Relaxed surfaces of BLi2NO (Pmmn)

Miller indices refer to the conventional cell with roughly a = 6.7 Å, b = 5.2 Å, c = 4.8 Å. A slab's termination, or an adsorbate's site, needn't be the most stable one. Unless it was free, the lattice is the bulk crystal's, which may come from another functional.

A (111) slab (16 B, 32 Li, 16 N and 16 O atoms), relaxed in r2SCAN:
80
Lattice="7.163 0 0 3.15 7.6922 0 0 0 25.5807" pbc="T T F"
Li 7.472 1.677 7.131
Li 8.942 5.695 7.132
N 3.359 0.327 7.218
Li 4.053 2.201 7.249
O 5.88 2.648 7.331
Li 5.276 6.454 7.304
N 8.018 3.846 7.644
O 3.435 6.231 7.613
B 6.529 3.767 7.748
B 7.548 7.568 7.885
B 1.875 3.411 8.395
O 5.883 4.814 8.357
Li 4.015 4.823 8.632
O 0.383 0.7 8.728
Li 2.278 0.99 8.719
B 2.971 7.053 8.689
N 8.528 7.105 8.709
Li 5.871 1.503 8.917
N 2.965 3.057 9.061
Li 7.476 5.445 9.173
Li 5.86 4.053 10.234
N 3.407 6.301 10.189
Li 4.368 0.108 10.393
Li 0.873 0.676 10.535
O 2.74 0.991 10.518
B 3.291 2.317 10.536
Li 2.254 4.596 10.563
N 4.945 2.234 10.661
O 7.525 4.6 10.832
B 4.448 5.923 10.929
B 5.88 1.784 11.509
O 2.772 3.147 11.587
Li 8.06 3.137 11.83
N 5.373 5.475 11.793
Li 9.424 6.99 11.836
B 7.025 5.406 11.921
O 7.55 6.745 11.956
Li 5.914 7.617 12.068
N 6.943 1.396 12.219
Li 4.381 3.708 12.288
Li 2.782 2.34 13.293
N 7.383 4.653 13.362
Li 4.399 6.124 13.513
O 9.926 6.996 13.625
B 7.301 0.643 13.659
Li 8.052 6.751 13.745
N 1.79 0.574 13.788
Li 6.266 2.912 13.751
O 4.391 2.902 13.994
B 8.446 4.265 14.071
B 2.715 0.126 14.652
O 6.801 1.449 14.749
N 2.218 3.815 14.92
Li 4.909 1.453 15.018
B 3.872 3.732 15.045
Li 6.29 5.373 15.046
O 4.423 5.058 15.063
Li 2.795 5.941 15.188
Li 1.303 1.996 15.346
N 6.906 7.44 15.392
Li 6.85 0.604 16.408
N 4.198 2.992 16.52
Li 8.455 4.546 16.664
Li 3.148 1.225 16.949
Li 4.885 5.059 16.862
O 6.78 5.349 16.853
N 8.948 6.636 16.872
B 7.342 6.688 16.891
O 1.28 1.235 17.224
B 5.288 2.638 17.186
B 2.765 6.173 17.695
B 7.797 2.282 17.833
N 6.308 2.203 17.937
O 6.878 7.51 17.968
O 8.446 3.401 18.25
Li 3.11 3.848 18.332
Li 5.037 7.287 18.277
Li 5.384 0.354 18.449
Li 6.854 4.372 18.45
N 3.804 5.722 18.362

A (011) slab (12 B, 24 Li, 12 N and 12 O atoms), relaxed in r2SCAN:
60
Lattice="6.8212 0 0 0 7.163 0 0 0 24.5177" pbc="T T F"
B 1.705 0.756 7.505
N 1.705 6.427 7.482
O 0.5 1.386 7.591
O 2.911 1.386 7.591
Li 0.126 3.18 7.741
Li 3.285 3.18 7.741
Li 3.631 6.886 7.907
Li 6.601 6.886 7.907
B 1.705 5.334 8.234
N 5.116 3.781 8.532
N 1.705 4.186 8.912
B 5.116 2.747 9.364
Li 0.269 1.336 9.539
Li 3.142 1.336 9.539
Li 3.778 4.896 9.585
Li 6.454 4.896 9.585
O 3.91 6.802 9.749
O 6.322 6.802 9.749
N 5.116 1.778 10.304
B 5.116 0.154 10.364
B 1.705 3.871 10.567
N 1.705 2.228 10.746
O 0.499 4.407 11.143
O 2.912 4.407 11.143
Li 0.334 6.284 11.345
Li 3.077 6.284 11.345
Li 3.756 2.789 11.502
Li 6.476 2.789 11.502
B 1.705 1.306 11.715
N 5.116 6.914 11.986
N 1.705 0.249 12.532
B 5.116 5.857 12.802
Li 0.345 4.374 13.016
Li 3.065 4.374 13.016
Li 3.744 0.879 13.173
Li 6.488 0.879 13.173
O 3.909 2.756 13.374
O 6.323 2.756 13.374
N 5.116 4.935 13.772
B 5.116 3.292 13.951
N 1.705 5.385 14.213
B 1.705 7.009 14.154
O 0.499 0.361 14.769
O 2.912 0.361 14.769
Li 0.368 2.267 14.932
Li 3.043 2.267 14.932
Li 3.679 5.827 14.978
Li 6.553 5.827 14.978
B 1.705 4.416 15.154
N 5.116 2.977 15.606
N 1.705 3.382 15.986
B 5.116 1.829 16.284
Li 0.22 0.277 16.611
Li 3.19 0.277 16.611
Li 3.537 3.983 16.777
Li 6.695 3.983 16.777
O 3.91 5.777 16.926
O 6.322 5.777 16.926
N 5.116 0.736 17.036
B 5.116 6.407 17.013
